Relaxed structures: amorphous SiO2/HfO2 with an oxide layer of 75% Ba and 25% Be

Each slab has the added oxide between SiO2 below and HfO2 above. Learned potentials melted, quenched and relaxed it. DFT then relaxed only its middle, for up to 12 steps.

A slab (Ba6Be2Hf24O104Si24), relaxed in r2SCAN:
160
Lattice="10.5 0 0 0 10.5 0 0 0 29" pbc="T T F"
O 6.786 10.088 5.225
O 9.535 0.22 5.43
O 4.285 0.281 5.418
O 1.712 0.873 5.353
O 4.627 8.132 5.484
O 4.343 5.45 5.732
O 7.779 2.079 5.784
O 3.583 2.873 5.777
O 2.183 6.984 5.8
Si 5.308 9.598 5.835
Si 8.001 0.454 5.963
Si 3.167 1.306 5.986
O 9.868 6.897 6.109
Si 0.483 0.132 6.165
Si 3.774 6.914 6.196
O 8.024 4.979 6.376
O 0.832 9.074 6.438
Si 4.42 4.039 6.56
Si 0.841 7.464 6.587
Si 7.532 3.424 6.708
O 5.934 3.531 6.766
Si 8.569 6.41 6.999
O 7.524 7.674 7.24
O 5.565 9.463 7.433
O 7.997 10.326 7.492
O 0.487 0.898 7.612
O 3.092 1.121 7.591
O 3.866 6.94 7.84
Si 7.041 9.083 7.994
O 8.294 2.97 8.059
O 3.903 4.361 8.074
O 1.005 6.893 8.111
O 9.058 6.115 8.509
Si 1.804 0.98 8.556
Si 3.947 5.738 8.947
O 5.536 5.86 9.339
Si 10.307 6.848 9.255
O 2.075 10.023 9.292
Si 8.14 2.943 9.64
O 7.019 8.853 9.564
O 9.965 8.4 9.716
O 1.835 2.059 9.775
O 7.685 4.39 10.085
O 9.58 2.505 10.213
O 3.062 5.859 10.271
O 7.061 1.935 10.353
Si 6.433 5.277 10.535
O 0.026 6.073 10.649
Si 2.852 9.761 10.682
O 4.417 10.214 10.71
Si 7.082 8.135 10.99
O 7.282 6.551 11.106
O 2.727 8.245 11.188
Si 9.805 9.018 11.218
O 10.053 0.107 11.252
Si 2.15 1.976 11.395
Si 9.862 1.686 11.563
O 5.527 4.565 11.608
O 2.231 0.354 11.744
Si 3.029 6.693 11.699
O 8.326 8.75 11.8
O 3.384 2.816 11.898
O 5.759 8.363 11.854
Si 6.995 1.704 11.967
Be 4.832 3.308 12.111
Si 5.185 9.857 12.107
O 6.614 0.155 12.182
O 0.723 2.296 12.205
Si 0.172 6.49 12.24
O 0.195 8.182 12.282
O 8.557 1.879 12.559
O 1.726 6.153 12.551
O 4.171 6.565 12.765
O 5.932 2.475 12.861
O 9.649 5.921 13.304
O 4.422 9.981 13.482
Ba 6.52 6.398 13.857
Ba 2.077 10.413 14.525
Ba 6.319 0.317 15.004
Ba 3.071 6.543 15.12
Ba 9.568 3.659 15.179
Ba 9.445 7.587 15.404
O 6.915 8.533 15.535
O 1.443 1.96 15.713
O 7.367 4.979 15.653
O 1.409 8.347 15.681
O 1.479 4.733 15.764
Be 2.008 3.328 16.072
O 5.434 6.69 17.261
O 5.529 3.188 17.439
O 2.772 3.315 17.441
O 0.159 10.259 17.391
O 2.683 10.277 17.437
O 5.418 10.438 17.371
O 8.056 3.043 17.469
O 0.151 6.714 17.477
O 7.996 6.874 17.519
O 7.906 10.379 17.476
O 0.224 3.314 17.593
Hf 6.726 4.986 17.562
O 2.683 6.753 17.624
Hf 6.656 8.48 17.608
Hf 1.334 1.443 17.803
Hf 1.411 8.545 17.757
Hf 1.351 5.071 17.93
Hf 6.64 1.544 18.056
Hf 4.086 3.294 19.012
Hf 4.137 6.746 19.009
Hf 9.279 10.236 18.998
Hf 4.024 10.27 18.986
Hf 9.313 3.267 19.067
Hf 9.282 6.782 19.066
O 5.174 8.522 19.059
O 5.198 5.014 19.157
O 10.425 8.521 19.211
O 10.397 1.47 19.258
O 7.897 4.98 19.346
O 2.643 1.524 19.417
O 5.169 1.526 19.401
O 10.419 5.049 19.378
O 7.878 8.562 19.43
O 2.679 4.968 19.496
O 2.672 8.587 19.457
O 7.919 1.517 19.566
O 9.052 3.271 21.146
O 3.801 6.774 21.149
O 9.05 6.77 21.147
O 3.801 10.272 21.149
O 9.05 10.27 21.147
O 3.801 3.275 21.15
O 1.272 3.271 21.345
O 6.523 3.27 21.344
O 1.273 6.773 21.344
O 6.522 6.77 21.342
O 1.273 10.273 21.345
O 6.522 10.271 21.342
Hf 2.385 1.522 21.633
Hf 7.635 1.521 21.629
Hf 2.386 5.024 21.633
Hf 7.636 5.021 21.629
Hf 2.387 8.523 21.632
Hf 7.635 8.521 21.63
Hf 5.05 3.271 22.734
Hf 10.298 3.27 22.733
Hf 5.049 6.77 22.733
Hf 10.298 6.77 22.732
Hf 5.049 10.27 22.734
Hf 10.299 10.27 22.733
O 3.752 1.524 23.107
O 9.001 1.523 23.104
O 3.752 5.027 23.109
O 9.002 5.022 23.105
O 3.752 8.524 23.108
O 9.001 8.521 23.105
O 0.944 1.52 23.157
O 6.194 1.52 23.155
O 0.942 5.021 23.155
O 6.194 5.02 23.155
O 0.944 8.521 23.157
O 6.195 8.52 23.153

A slab (Ba6Be2Hf24O104Si24), relaxed in r2SCAN:
160
Lattice="10.5 0 0 0 10.5 0 0 0 29" pbc="T T F"
O 10.209 9.089 5.275
O 5.078 9.391 5.34
O 7.659 10.104 5.266
O 9.969 1.146 5.363
O 5.818 1.536 5.38
O 4.571 6.675 5.457
O 2.568 8.235 5.476
O 1.618 2.688 5.626
Si 6.171 0 5.842
O 4.926 4.071 5.827
Si 9.177 10.267 5.796
O 2.42 5.132 5.867
Si 4.148 8.184 5.93
O 7.561 3.459 6.015
Si 1.2 8.951 5.99
O 1.77 10.483 6.002
Si 0.911 1.338 6.132
Si 6.017 2.934 6.22
Si 4.015 5.354 6.245
Si 1.333 4.062 6.46
O 10.188 4.301 6.467
Si 8.727 3.839 7.104
O 0.701 8.116 7.294
O 9.097 10.41 7.436
O 6.209 0.022 7.472
O 4.386 8.223 7.553
O 0.667 1.459 7.732
O 5.759 2.565 7.79
O 4.184 5.686 7.854
O 1.819 3.884 7.982
O 8.077 5.046 7.966
O 8.884 2.545 8.078
Si 9.695 1.157 8.322
Si 5.887 1.155 8.581
Si 4.749 7.035 8.613
O 1.686 6.317 8.841
O 6.361 6.863 8.823
Si 0.97 7.788 8.829
Si 1.665 4.799 9.314
Si 7.135 5.45 9.291
O 4.583 0.809 9.438
O 10.053 7.7 9.53
O 7.126 1.207 9.629
O 1.939 8.802 9.658
O 9.597 0.814 9.882
O 5.799 4.718 9.989
Ba 8.065 8.887 9.963
O 4.175 6.852 10.067
O 0.31 4.411 10.16
O 2.991 4.471 10.258
O 8.258 5.568 10.475
Si 4.373 5.318 10.618
Si 8.307 1.491 10.737
O 8.641 3.058 10.908
Si 4.581 0.259 11.007
Si 9.402 4.505 11.084
O 5.635 9.585 11.204
Si 2.113 9.086 11.266
O 3.024 10.423 11.347
O 4.838 1.611 11.927
O 2.912 7.884 11.979
O 0.703 9.373 12.03
O 8.117 0.666 12.058
O 4.363 5.547 12.202
O 9.825 4.658 12.601
Ba 1.775 3.391 12.663
Si 3.356 6.692 12.973
O 2.075 5.861 13.395
Si 5.117 1.795 13.521
Ba 6.729 9.222 13.595
Si 0.547 9.82 13.641
O 6.344 2.82 13.722
O 0.724 0.926 13.815
Ba 8.925 2.209 14.123
O 4.346 7.285 14.124
O 3.787 2.607 14.152
O 9.546 9.283 14.167
O 5.171 0.437 14.338
O 1.573 8.938 14.512
Be 6.393 3.953 14.733
Ba 0.16 6.714 14.816
O 5.045 4.677 15.163
Si 3.793 3.646 15.426
O 7.649 4.131 15.542
O 2.301 4.231 15.533
O 6.899 7.49 15.685
Be 9.138 9.571 15.665
Ba 2.842 0.264 15.931
O 8.335 0.365 15.881
Hf 5.092 6.778 15.896
O 3.908 2.882 16.862
O 9.335 8.584 16.855
O 4.298 8.37 16.995
O 3.697 5.83 17.312
O 6.327 2.271 17.387
O 1.235 2.364 17.413
Hf 7.476 4.056 17.5
O 6.247 5.825 17.454
O 1.144 5.932 17.452
O 1.479 9.09 17.46
Hf 2.239 4.075 17.649
Hf 7.641 0.743 17.702
Hf 7.731 7.521 17.69
O 6.764 9.371 17.705
O 8.815 5.579 17.78
Hf 2.552 7.503 17.885
O 8.836 2.675 18.004
O 4.044 0.44 18.494
O 9.264 0.333 18.765
Hf 0.004 9.246 18.83
Hf 0.042 2.048 18.939
Hf 4.921 2.205 18.866
Hf 5.127 9.269 18.906
Hf 4.967 5.712 19.048
Hf 10.328 5.959 19.019
O 3.705 3.963 19.145
O 9.184 7.664 19.191
O 0.833 4.063 19.35
O 6.348 4.058 19.371
O 6.412 7.446 19.39
O 3.865 7.549 19.378
O 1.135 0.434 19.496
O 6.368 0.631 19.466
O 1.192 7.489 19.475
O 5.202 2.264 21.084
O 10.452 2.262 21.08
O 5.205 5.763 21.083
O 10.457 5.765 21.083
O 5.205 9.266 21.085
O 10.455 9.267 21.083
O 2.48 2.264 21.282
O 7.731 2.263 21.28
O 2.484 5.762 21.281
O 7.733 5.764 21.278
O 2.483 9.264 21.281
O 7.732 9.264 21.287
Hf 1.369 0.513 21.566
Hf 6.62 0.513 21.57
Hf 1.37 4.014 21.567
Hf 6.619 4.013 21.567
Hf 1.372 7.513 21.567
Hf 6.621 7.513 21.569
Hf 3.955 2.263 22.671
Hf 9.207 2.262 22.668
Hf 3.958 5.762 22.67
Hf 9.206 5.762 22.668
Hf 3.957 9.264 22.67
Hf 9.209 9.262 22.671
O 0.005 0.514 23.04
O 5.253 0.515 23.042
O 0.002 4.013 23.038
O 5.253 4.012 23.04
O 0.004 7.515 23.039
O 5.254 7.512 23.041
O 2.812 0.514 23.093
O 8.063 0.515 23.095
O 2.811 4.014 23.096
O 8.061 4.013 23.091
O 2.813 7.514 23.092
O 8.063 7.511 23.095

A slab (Ba6Be2Hf24O104Si24), relaxed in r2SCAN:
160
Lattice="10.5 0 0 0 10.5 0 0 0 30" pbc="T T F"
O 7.376 3.233 5.409
O 6.539 0.26 5.817
Si 7.037 1.801 6.194
O 9.09 5.178 6.309
Si 7.638 4.477 6.45
O 6.461 5.6 6.363
O 8.537 1.467 6.722
O 4.227 7.091 6.823
O 10.352 9.984 6.779
O 5.668 2.308 6.934
O 6.605 8.215 6.881
O 0.634 2.072 7.002
O 10.481 7.232 7.037
Si 6.073 9.755 7.034
Si 5.798 6.813 7.192
O 4.453 9.65 7.17
Si 9.944 0.983 7.308
O 2.06 8.692 7.304
O 3.15 3.108 7.399
O 0.946 4.693 7.411
Si 10.15 5.696 7.434
Si 3.575 8.362 7.64
Si 0.469 8.68 7.554
Si 1.544 3.213 7.74
O 7.687 3.846 7.948
Si 4.573 2.698 8.06
O 6.627 10.364 8.449
O 5.784 6.479 8.799
O 9.738 0.863 8.909
O 9.519 5.755 8.928
O 4.537 1.378 9.016
O 5.279 3.87 8.974
O 0.088 8.867 9.136
O 3.736 7.984 9.229
O 1.504 2.949 9.328
Si 6.876 3.673 9.332
Si 5.978 0.838 9.581
O 6.977 2.131 9.816
Si 10.069 10.165 9.934
Si 5.044 7.342 10.016
O 7.577 4.659 10.426
Si 8.906 5.676 10.406
O 6.28 8.216 10.603
O 0.84 0.387 10.698
Si 1.198 2.012 10.65
O 8.767 9.73 10.781
O 8.54 7.131 10.906
O 5.859 0.134 11.009
O 4.234 6.64 11.228
Si 7.745 8.476 11.331
O 9.993 5.11 11.443
O 2.574 2.167 11.459
O 10.428 2.566 11.491
O 4.053 4.346 12.281
O 4.964 2.018 12.441
Si 3.584 2.815 12.505
Si 10.276 3.884 12.46
Si 5.778 0.563 12.593
Si 4.363 5.924 12.684
O 7.736 8.777 12.879
O 7.137 1.167 13.215
Ba 6.784 3.838 13.209
O 1.199 4.094 13.197
O 5.817 6.178 13.255
O 9.158 3.635 13.542
O 5.014 10.095 13.588
Ba 9.341 0.4 13.675
O 3.283 6.271 13.895
O 3.056 2.568 14.026
Si 1.662 3.257 14.551
Ba 6.328 8.223 14.871
O 0.603 2.227 15.101
Si 3.298 5.578 15.404
Ba 5.151 1.538 15.573
O 2.088 4.484 15.554
O 4.69 4.719 15.558
O 6.894 3.588 16.027
O 9.108 9.083 15.984
Ba 9.457 4.088 16.235
Ba 1.815 9.004 16.252
O 3.31 6.7 16.543
Si 6.001 4.796 16.566
O 6.866 6.175 16.594
O 7.228 0.451 16.707
O 10.299 6.677 16.722
O 3.359 0.434 16.773
Be 9.274 7.79 16.813
Be 8.438 10.079 16.936
O 5.442 4.829 18.151
O 5.205 2.207 18.312
O 8.603 7.715 18.275
O 8.883 2.358 18.404
O 8.945 10.301 18.419
O 1.669 2.299 18.477
O 1.706 5.108 18.52
O 1.754 7.646 18.465
O 1.513 10.264 18.522
Hf 3.438 1.007 18.649
O 8.775 5.134 18.569
O 5.227 7.411 18.555
O 5.283 10.237 18.627
Hf 6.923 1.067 18.682
Hf 3.399 6.451 18.72
Hf 0.056 6.377 18.75
Hf 7.029 6.415 18.779
Hf 0.014 1.201 18.977
Hf 5.232 3.635 19.932
Hf 1.775 3.711 19.997
Hf 8.746 3.72 20.021
Hf 5.22 8.882 20.043
Hf 8.727 9 20.015
O 6.987 2.597 20.123
Hf 1.705 8.98 20.057
O 3.515 2.59 20.182
O 10.422 7.841 20.181
O 3.612 5.119 20.314
O 3.437 7.818 20.255
O 7.041 7.841 20.262
O 0.001 2.604 20.397
O 6.914 5.122 20.404
O 3.406 10.331 20.417
O 7.115 10.396 20.41
O 0.003 5.107 20.463
O 10.443 10.375 20.531
O 1.745 3.97 22.129
O 5.239 3.971 22.128
O 8.742 3.975 22.123
O 1.739 9.222 22.126
O 5.247 9.223 22.124
O 8.738 9.223 22.126
O 1.74 1.246 22.326
O 5.244 1.246 22.319
O 8.742 1.251 22.31
O 1.744 6.496 22.321
O 5.242 6.498 22.317
O 8.741 6.499 22.319
Hf 3.491 0.134 22.609
Hf 6.994 0.131 22.608
Hf 10.489 0.134 22.61
Hf 3.492 5.381 22.613
Hf 6.99 5.383 22.608
Hf 10.491 5.385 22.609
Hf 1.741 2.719 23.713
Hf 5.243 2.716 23.71
Hf 8.741 2.718 23.705
Hf 1.742 7.968 23.709
Hf 5.243 7.968 23.709
Hf 8.741 7.968 23.71
O 3.493 1.568 24.136
O 6.996 1.567 24.133
O 10.487 1.57 24.136
O 3.491 4.009 24.087
O 6.99 4.008 24.079
O 10.49 4.011 24.08
O 3.493 6.82 24.137
O 6.99 6.817 24.136
O 10.491 6.819 24.135
O 3.492 9.261 24.078
O 6.991 9.26 24.084
O 10.486 9.261 24.081

A slab (Ba6Be2Hf24O104Si24), relaxed in r2SCAN:
160
Lattice="10.5 0 0 0 10.5 0 0 0 29" pbc="T T F"
O 6.931 1.698 5.105
O 6.355 4.455 5.334
O 7.755 9.486 5.329
O 8.863 3.273 5.454
O 6.727 7.056 5.604
Si 7.271 3.165 5.749
O 9.401 7.14 5.692
Si 6.895 0.259 5.906
O 0.881 2.665 5.942
O 5.298 10.439 5.908
O 4.234 6.1 6.019
Si 8.002 7.991 5.99
Si 5.842 5.8 6.149
O 1.516 6.285 6.157
O 3.029 1.208 6.526
O 3.01 3.944 6.549
Si 10.006 3.238 6.591
Si 2.876 5.554 6.742
Si 10.464 6.344 6.698
Si 2.219 2.569 6.861
O 10.113 4.796 7.037
Si 4.367 0.51 7.112
O 7.133 3.147 7.361
O 7.339 0.576 7.465
O 8.03 8.326 7.575
O 6.109 5.636 7.737
O 9.803 2.257 7.909
O 5.075 1.674 8.014
O 10.271 7.116 8.122
O 4.183 9.731 8.074
Si 6.678 1.872 8.232
O 2.779 5.827 8.342
O 1.797 2.549 8.44
Si 8.895 7.682 8.78
Si 0.411 2.623 9.18
Si 6.296 6.302 9.165
O 5.388 7.616 9.241
O 7.924 6.531 9.388
Si 4.555 8.992 9.431
O 0.765 4.214 9.691
O 6.989 2.086 9.801
Si 2.143 5.268 9.818
O 9.051 8.878 9.826
O 5.524 10.029 10.182
O 6.013 5.191 10.255
O 3.208 8.704 10.279
O 0.162 1.689 10.441
O 3.474 4.77 10.588
O 1.403 6.307 10.841
Ba 9.068 4.817 11.076
Si 6.616 2.341 11.427
Si 4.909 4.726 11.393
Si 8.743 9.025 11.419
O 5.204 3.154 11.554
O 1.869 0.027 11.718
Si 2.865 9.235 11.791
Si 5.815 10.007 11.782
Si 0.408 0.823 11.873
O 9.196 7.562 11.939
O 7.179 9.099 11.875
O 9.682 10.218 11.924
O 7.849 3.052 12.104
O 6.247 0.973 12.21
O 4.365 9.56 12.419
Si 1.687 6.5 12.493
O 5.442 5.617 12.631
O 2.075 8.095 12.618
O 2.695 5.487 13.096
O 0.375 1.699 13.168
O 0.222 6.205 13.314
O 8.104 5.731 13.429
Si 9.251 6.925 13.45
Si 6.425 5.865 13.954
O 6.335 7.398 14.411
O 8.951 7.983 14.565
Be 7.418 8.478 14.624
Ba 8.904 3.364 14.819
O 7.387 9.961 14.877
Ba 2.561 1.311 14.963
O 6.232 4.694 14.988
O 4.452 10.352 15.401
Ba 2.251 4.87 15.581
Ba 9.918 10.342 15.578
O 6.97 2.347 15.993
O 0.607 2.802 15.954
O 4.21 2.98 15.977
Be 5.729 3.561 16.03
Hf 6.119 0.408 16.069
O 1.231 8.865 16.428
Ba 3.986 8.117 16.827
O 6.271 9.431 17.453
O 1.984 6.502 17.627
O 2.301 1.314 17.724
O 9.231 1.329 17.737
O 5.804 3.932 17.666
O 9.164 3.863 17.666
O 6.013 6.705 17.737
O 9.182 9.153 17.724
O 9.225 6.643 17.759
O 5.682 1.359 17.93
O 2.273 3.861 17.867
Hf 0.476 2.731 18.006
Hf 0.427 7.88 17.956
Hf 3.992 2.742 18.105
Hf 7.505 2.731 18.164
Hf 7.559 7.914 18.215
O 3.938 9.509 19.022
Hf 9.271 0.034 19.311
Hf 9.255 5.275 19.307
Hf 2.288 5.396 19.326
Hf 5.708 5.426 19.277
O 0.681 9.425 19.268
Hf 2.312 0.14 19.365
Hf 5.716 10.436 19.365
O 0.456 4.187 19.469
O 4.069 4.17 19.509
O 7.478 4.19 19.558
O 0.479 1.434 19.729
O 7.549 1.414 19.743
O 7.49 9.367 19.67
O 3.984 1.457 19.812
O 3.987 6.633 19.764
O 0.498 6.711 19.777
O 7.545 6.695 19.821
O 2.256 0.296 21.442
O 5.759 0.297 21.442
O 9.254 0.29 21.439
O 2.251 5.545 21.44
O 5.757 5.547 21.437
O 9.26 5.54 21.438
O 2.257 2.821 21.631
O 5.756 2.823 21.628
O 9.256 2.816 21.634
O 2.257 8.071 21.631
O 5.756 8.073 21.629
O 9.258 8.068 21.631
Hf 0.507 1.702 21.923
Hf 4.006 1.706 21.923
Hf 7.505 1.703 21.924
Hf 0.506 6.951 21.924
Hf 4.005 6.957 21.921
Hf 7.505 6.955 21.919
Hf 2.256 4.289 23.022
Hf 5.756 4.29 23.019
Hf 9.256 4.288 23.023
Hf 2.257 9.538 23.024
Hf 5.757 9.539 23.022
Hf 9.256 9.537 23.022
O 0.504 0.328 23.394
O 4.007 0.331 23.394
O 7.507 0.33 23.398
O 0.508 3.137 23.449
O 4.007 3.14 23.448
O 7.503 3.14 23.449
O 0.504 5.579 23.399
O 4.005 5.581 23.39
O 7.506 5.582 23.39
O 7.505 8.389 23.446
O 0.507 8.387 23.45
O 4.008 8.389 23.45

A slab (Ba6Be2Hf24O104Si24), relaxed in r2SCAN:
160
Lattice="10.5 0 0 0 10.5 0 0 0 29" pbc="T T F"
O 0.493 5.216 5.011
O 2.573 7.153 5.199
O 10.473 7.84 5.454
O 10.097 2.412 5.614
Si 1.056 6.641 5.636
O 5.292 7.533 5.718
O 3.752 9.564 5.751
O 7.954 8.522 5.864
Si 0.107 3.94 6.003
O 7.368 5.939 6.078
Si 3.743 7.962 6.051
O 5.491 1.182 6.217
Si 6.806 7.455 6.334
O 10.063 10.273 6.341
Si 9.496 8.738 6.406
O 2.925 1.389 6.49
Si 4.159 0.345 6.643
Si 9.605 1.288 6.723
O 1.523 3.655 6.707
O 8.011 1.134 6.751
O 6.892 3.44 6.871
O 9.396 4.462 6.941
Si 6.64 1.864 7.148
Si 7.82 4.749 7.104
O 1.114 6.364 7.228
Si 2.595 2.684 7.38
O 3.295 7.754 7.615
O 3.906 3.559 7.699
O 6.683 7.696 7.946
O 9.544 8.254 7.967
O 10.08 1.79 8.217
O 5.128 5.672 8.168
O 4.412 10.347 8.179
Si 2.109 6.927 8.36
O 7.615 5.301 8.622
O 6.284 1.548 8.714
O 2.072 2.208 8.817
Si 4.027 4.717 8.82
Si 6.416 6.373 8.83
O 2.683 5.601 9.073
Si 5.095 0.673 9.359
O 1.312 7.916 9.352
Si 0.586 2.204 9.463
Si 10.139 7.928 9.465
O 0.155 3.776 9.779
O 9.865 6.307 9.773
O 4.159 1.792 9.977
O 4.313 4.217 10.367
O 6.239 6.778 10.357
Si 0.185 5.164 10.543
O 9.68 8.927 10.584
O 0.422 1.244 10.688
O 5.633 10.389 10.672
Ba 8.416 0.793 11.026
Si 4.891 2.825 11.009
O 6.464 3.009 11.123
O 1.018 5.549 11.765
Be 7.335 3.983 11.965
Si 6.226 6.72 11.976
Si 5.116 0.28 12.215
O 8.713 3.41 12.222
Ba 1.247 9.678 12.214
O 4.586 1.834 12.364
O 6.802 5.332 12.525
O 4.694 7.036 12.464
O 7.112 7.977 12.546
O 4.011 9.669 12.595
O 6.453 0.022 13.092
Si 4.171 8.213 13.479
O 9.012 1.121 13.58
Si 9.304 2.756 13.601
O 0.394 2.998 13.645
Si 6.879 9.059 13.763
O 2.759 7.979 14.093
Ba 1.8 5.22 14.216
O 1.025 0.329 14.385
O 5.469 8.548 14.466
Be 1.047 1.947 14.666
O 8.168 9.124 14.657
O 8.425 3.396 14.863
Hf 9.679 0.001 15.298
O 10.137 6.376 15.259
Ba 7.697 5.916 15.389
O 2.272 2.648 15.463
O 4.023 5.146 15.745
O 10.379 1.87 15.888
Ba 4.926 2.762 16.097
O 0.142 8.903 16.096
Si 0.209 7.305 16.43
Ba 2.729 9.594 16.628
O 8.204 0.672 16.706
Hf 8.754 2.68 16.824
O 1.787 6.949 16.753
Hf 1.566 2.537 17.294
O 7.194 3.937 17.261
Hf 3.463 5.969 17.389
O 10.278 3.77 17.531
O 4.689 7.545 17.546
O 5.664 0.804 17.815
O 3.295 1.644 17.786
O 9.844 7.133 17.805
O 0.847 0.729 17.893
O 2.117 4.359 18.35
O 4.78 4.443 18.4
Hf 7.342 0.425 18.706
O 8.718 1.895 18.9
Hf 6.727 4.361 19.212
O 8.885 9.644 19.206
O 3.586 9.593 19.278
Hf 4.355 0.935 19.425
Hf 10.411 4.482 19.425
O 8.58 5.034 19.373
Hf 10.342 0.761 19.524
Hf 4.735 7.934 19.513
O 3.389 6.439 19.585
Hf 10.047 7.989 19.592
Hf 3.473 4.338 19.915
O 6.244 2.492 19.966
O 0.628 2.619 20.008
O 6.13 6.174 20.019
O 0.802 9.443 20.005
O 6.147 9.695 19.95
O 0.655 6.23 20.054
O 3.349 2.464 20.252
O 4.825 0.853 21.661
O 10.076 0.851 21.657
O 4.825 4.357 21.663
O 10.077 4.352 21.653
O 4.825 7.853 21.664
O 10.074 7.851 21.654
O 7.355 0.85 21.847
O 7.356 4.35 21.848
O 2.105 0.85 21.86
O 2.106 4.349 21.857
O 7.352 7.848 21.855
O 2.106 7.852 21.859
Hf 0.993 2.599 22.142
Hf 6.24 2.599 22.138
Hf 0.993 6.1 22.139
Hf 6.238 6.097 22.146
Hf 0.992 9.599 22.142
Hf 6.24 9.6 22.141
Hf 3.579 0.85 23.249
Hf 8.826 0.847 23.239
Hf 3.578 4.349 23.25
Hf 8.828 4.347 23.238
Hf 8.829 7.846 23.24
Hf 3.578 7.85 23.25
O 4.875 2.603 23.615
O 10.123 2.602 23.613
O 4.875 6.1 23.625
O 10.124 6.097 23.61
O 4.877 9.602 23.619
O 10.124 9.596 23.613
O 2.433 2.6 23.674
O 7.682 2.597 23.662
O 2.432 6.1 23.67
O 7.683 6.096 23.668
O 2.434 9.6 23.673
O 7.683 9.601 23.663

A slab (Ba6Be2Hf24O104Si24), relaxed in r2SCAN:
160
Lattice="10.5 0 0 0 10.5 0 0 0 29" pbc="T T F"
O 1.396 0.926 5.164
O 4.021 1.155 5.206
O 2.792 8.955 5.211
O 6.609 2.054 5.359
O 0.823 3.657 5.469
Si 2.76 0.124 5.624
O 9.337 1.757 5.611
O 4.731 3.863 5.734
O 4.261 6.503 5.661
Si 0.438 2.083 5.854
Si 5.057 2.26 5.892
Si 2.963 7.455 6.042
O 1.676 6.366 6.058
O 9.622 5.495 6.271
Si 7.914 2.068 6.364
Si 0.707 5.04 6.408
Si 5.08 5.308 6.459
O 6.716 5.609 6.472
Si 8.201 5.135 7.041
O 8.079 3.522 7.069
O 2.84 0.066 7.243
O 0.707 1.94 7.436
O 5.08 1.998 7.505
O 3.342 8.028 7.519
O 7.493 1.018 7.555
O 5.368 9.921 7.818
O 1.086 4.467 7.92
O 4.499 5.243 7.988
Si 3.788 9.513 8.012
Si 6.01 0.874 8.234
O 8.447 5.785 8.498
Si 0.792 3.009 8.639
O 9.95 2.986 9.543
Si 4.952 5.05 9.536
O 0.22 8.2 9.488
O 3.422 9.738 9.565
O 2.019 2.777 9.673
O 6.072 6.208 9.703
O 10.326 0.39 9.811
O 6.178 0.92 9.818
Si 7.654 6.388 9.807
O 5.505 3.668 10.105
O 7.806 7.983 10.125
O 3.632 5.446 10.441
Ba 0.817 6.051 10.409
Si 0.126 9.412 10.465
Si 9.864 1.723 10.603
O 8.337 5.574 11.025
Si 3.003 9.984 11.096
O 8.404 1.602 11.202
Si 6.885 1 11.271
Si 2.071 2.392 11.267
O 1.476 9.543 11.391
O 3.045 1.104 11.458
Be 5.589 3.357 11.62
Si 7.973 8.691 11.582
O 0.528 2.046 11.727
O 9.49 9.282 11.666
O 6.994 9.961 11.831
O 3.936 8.962 11.932
Si 3.579 5.011 12.037
O 2.45 3.764 12.084
O 6.084 2.011 12.209
O 4.917 4.371 12.594
Si 8.653 6.034 12.589
O 2.972 6.401 12.69
O 10.211 6.354 12.652
O 7.871 7.548 12.748
Si 3.748 7.87 13.134
O 7.987 4.959 13.576
O 5.034 7.404 13.877
O 2.68 8.606 14.16
Ba 10.336 8.531 14.421
O 3.701 0.632 14.762
Ba 6.011 2.334 15.006
Be 8.561 4.735 14.99
Si 3.09 9.775 15.346
O 9.349 6.011 15.399
Ba 2.05 2.363 15.53
Ba 6.798 7.155 15.603
O 8.098 3.747 16.023
Ba 3.29 6.383 15.956
O 1.569 10.041 15.982
O 4.347 3.817 16.147
O 8.451 8.883 16.334
O 4.083 8.981 16.334
O 1.029 4.652 16.39
O 0.865 7.301 16.436
Si 0.023 5.94 16.496
O 6.362 2.481 17.793
O 5.528 7.422 17.795
O 9.785 5.588 17.946
O 9.958 0.254 17.97
O 2.673 2.758 18.022
O 6.378 5.049 18.035
Hf 1.215 9.524 18.032
O 2.993 0.118 18.112
O 9.984 2.988 18.141
Hf 4.644 3.828 18.123
Hf 8.006 3.777 18.066
O 2.995 5.252 18.211
Hf 8.409 9.366 18.211
O 6.413 10.165 18.184
Hf 4.563 9.135 18.406
Hf 1.175 4.051 18.523
O 2.589 8.097 18.549
O 10.257 8.317 18.836
O 7.894 7.716 19.327
Hf 6.376 1.236 19.535
Hf 6.257 6.506 19.502
Hf 2.887 1.406 19.64
Hf 9.898 1.485 19.617
O 4.659 2.466 19.67
O 8.056 2.473 19.672
Hf 3.081 6.567 19.712
Hf 9.625 6.638 19.68
O 1.159 0.017 19.969
O 1.152 2.634 20.015
O 8.123 5.237 20.007
O 1.078 5.562 19.999
O 4.686 7.799 20.045
O 8.227 0.021 20.056
O 4.665 5.192 20.057
O 4.62 10.491 20.087
O 2.887 1.164 21.731
O 6.377 1.165 21.732
O 9.878 1.164 21.729
O 2.885 6.413 21.73
O 6.379 6.415 21.73
O 9.882 6.415 21.728
O 2.884 3.883 21.92
O 6.386 3.884 21.922
O 9.882 3.884 21.918
O 2.881 9.134 21.929
O 6.376 9.133 21.93
O 9.878 9.135 21.932
Hf 1.133 4.998 22.206
Hf 4.634 5.001 22.206
Hf 8.133 4.999 22.208
Hf 1.129 10.246 22.213
Hf 8.126 10.247 22.215
Hf 4.629 10.251 22.218
Hf 2.882 2.412 23.313
Hf 6.382 2.413 23.315
Hf 9.88 2.411 23.312
Hf 2.88 7.659 23.318
Hf 6.376 7.659 23.319
Hf 9.878 7.658 23.318
O 1.13 1.112 23.685
O 4.63 1.116 23.694
O 8.127 1.113 23.688
O 1.131 3.554 23.731
O 4.632 3.559 23.733
O 8.134 3.557 23.737
O 1.129 6.359 23.684
O 4.631 6.361 23.688
O 8.13 6.361 23.686
O 1.129 8.802 23.741
O 4.627 8.806 23.747
O 8.126 8.803 23.742
